Relaxed structures: SnSe on SnS2

In the stack, the two sheets are strained by up to about 3% to share a cell.

The stack (S22Se14Sn25), relaxed in r2SCAN+rVV10:
61
Lattice="9.7849 0 0 0.9556 13.2073 0 0 0 23.1153" pbc="T T F"
S 2.107 0.409 7.016
S 8.413 1.61 7.02
S 4.94 2.804 7.022
S 1.469 4.002 7.016
S 7.777 5.202 7.013
S 4.305 6.399 7.007
S 0.839 7.596 6.999
S 7.162 8.805 7.003
S 3.697 10.019 7.006
S 9.999 11.215 7.003
S 6.528 12.41 7.013
Sn 1.586 9.608 8.442
Sn 0.005 0.003 8.472
Sn 6.314 1.201 8.475
Sn 2.843 2.399 8.478
Sn 9.158 3.601 8.48
Sn 5.682 4.806 8.476
Sn 2.204 6.001 8.463
Sn 8.52 7.193 8.458
Sn 5.054 8.398 8.454
Sn 7.9 10.808 8.457
Sn 4.432 12.011 8.476
S 4.226 0.794 9.948
S 3.579 4.402 9.942
S 9.888 5.593 9.945
S 6.409 6.809 9.942
S 2.934 8.01 9.92
S 9.268 9.188 9.915
S 5.804 10.391 9.93
S 2.328 11.604 9.935
S 8.646 12.8 9.935
S 0.749 1.996 9.954
S 7.059 3.208 9.95
Sn 0.455 0.069 13.154
Sn 6.181 1.958 13.172
Sn 2.122 3.861 13.159
Sn 7.869 5.734 13.159
Sn 3.807 7.628 13.24
Sn 5.453 11.425 13.196
Sn 9.509 9.548 13.278
Se 3.011 1.204 13.421
Se 8.76 3.072 13.405
Se 4.714 4.959 13.418
Se 0.653 6.888 13.405
Se 6.387 8.766 13.397
Se 2.335 10.61 13.43
Se 8.039 12.502 13.452
Se 0.156 0.25 15.855
Se 5.885 2.139 15.869
Se 1.831 4.042 15.86
Se 7.563 5.925 15.859
Se 3.51 7.802 15.941
Se 5.173 11.585 15.906
Se 9.236 9.693 15.985
Sn 3.315 1.027 16.108
Sn 9.054 2.907 16.093
Sn 4.997 4.797 16.1
Sn 0.935 6.696 16.097
Sn 6.664 8.579 16.091
Sn 2.606 10.461 16.116
Sn 8.326 12.352 16.135
